Relaxed crystal structures

Sc3CuSi3 (C2/m), relaxed in r2SCAN:
{"group": "C2/m", "cell": {"a": 9.851, "b": 3.997, "c": 12.852, "beta": 110.2}, "sites": [["Sc", "4i", 0.0278, 0, 0.3783], ["Sc", "4i", 0.1024, 0, 0.9228], ["Sc", "4i", 0.2419, 0, 0.2229], ["Cu", "4i", 0.2581, 0, 0.6009], ["Si", "4i", 0.3705, 0, 0.4529], ["Si", "4i", 0.3835, 0, 0.9242], ["Si", "4i", 0.4668, 0, 0.7679]]}

Pr3NiSi3 (Imm2), relaxed in r2SCAN:
{"group": "Imm2", "cell": {"a": 4.041, "b": 4.356, "c": 18.101}, "sites": [["Pr", "2a", 0, 0, 0], ["Pr", "2a", 0, 0, 0.365], ["Pr", "2b", 0, 0.5, 0.6799], ["Ni", "2b", 0, 0.5, 0.1136], ["Si", "2a", 0, 0, 0.5488], ["Si", "2a", 0, 0, 0.8185], ["Si", "2b", 0, 0.5, 0.2379]]}

Ba3ZnSi3 (Imm2), relaxed in r2SCAN:
{"group": "Imm2", "cell": {"a": 4.226, "b": 5.014, "c": 19.6}, "sites": [["Ba", "2a", 0, 0, 0], ["Ba", "2a", 0, 0, 0.3651], ["Ba", "2b", 0, 0.5, 0.6772], ["Zn", "2b", 0, 0.5, 0.2444], ["Si", "2a", 0, 0, 0.5494], ["Si", "2a", 0, 0, 0.809], ["Si", "2b", 0, 0.5, 0.1182]]}

YNi3Si3 (I4/mmm), relaxed in r2SCAN:
{"group": "I4/mmm", "cell": {"a": 3.945, "c": 24.408}, "sites": [["Y", "4e", 0, 0, 0.153], ["Ni", "4e", 0, 0, 0.2984], ["Ni", "8g", 0, 0.5, 0.0529], ["Si", "2a", 0, 0, 0], ["Si", "2b", 0, 0, 0.5], ["Si", "4d", 0, 0.5, 0.25], ["Si", "4e", 0, 0, 0.3919]]}

La3BeSi3 (Imm2), relaxed in r2SCAN:
{"group": "Imm2", "cell": {"a": 3.994, "b": 4.491, "c": 18.399}, "sites": [["La", "2a", 0, 0, 0], ["La", "2a", 0, 0, 0.3685], ["La", "2b", 0, 0.5, 0.6842], ["Be", "2b", 0, 0.5, 0.2502], ["Si", "2a", 0, 0, 0.5501], ["Si", "2a", 0, 0, 0.813], ["Si", "2b", 0, 0.5, 0.1272]]}

Nd3CuSi3 (Imm2), relaxed in r2SCAN:
{"group": "Imm2", "cell": {"a": 4.02, "b": 4.336, "c": 18.16}, "sites": [["Nd", "2a", 0, 0, 0], ["Nd", "2a", 0, 0, 0.3689], ["Nd", "2b", 0, 0.5, 0.6842], ["Cu", "2b", 0, 0.5, 0.2506], ["Si", "2a", 0, 0, 0.5462], ["Si", "2a", 0, 0, 0.8195], ["Si", "2b", 0, 0.5, 0.1241]]}

Tm3CuSi3 (C2/m), relaxed in r2SCAN:
{"group": "C2/m", "cell": {"a": 10.223, "b": 4.159, "c": 13.39, "beta": 110.68}, "sites": [["Tm", "4i", 0.0335, 0, 0.3801], ["Tm", "4i", 0.1031, 0, 0.9234], ["Tm", "4i", 0.2455, 0, 0.2234], ["Cu", "4i", 0.254, 0, 0.6018], ["Si", "4i", 0.3689, 0, 0.4549], ["Si", "4i", 0.3858, 0, 0.924], ["Si", "4i", 0.4604, 0, 0.7681]]}
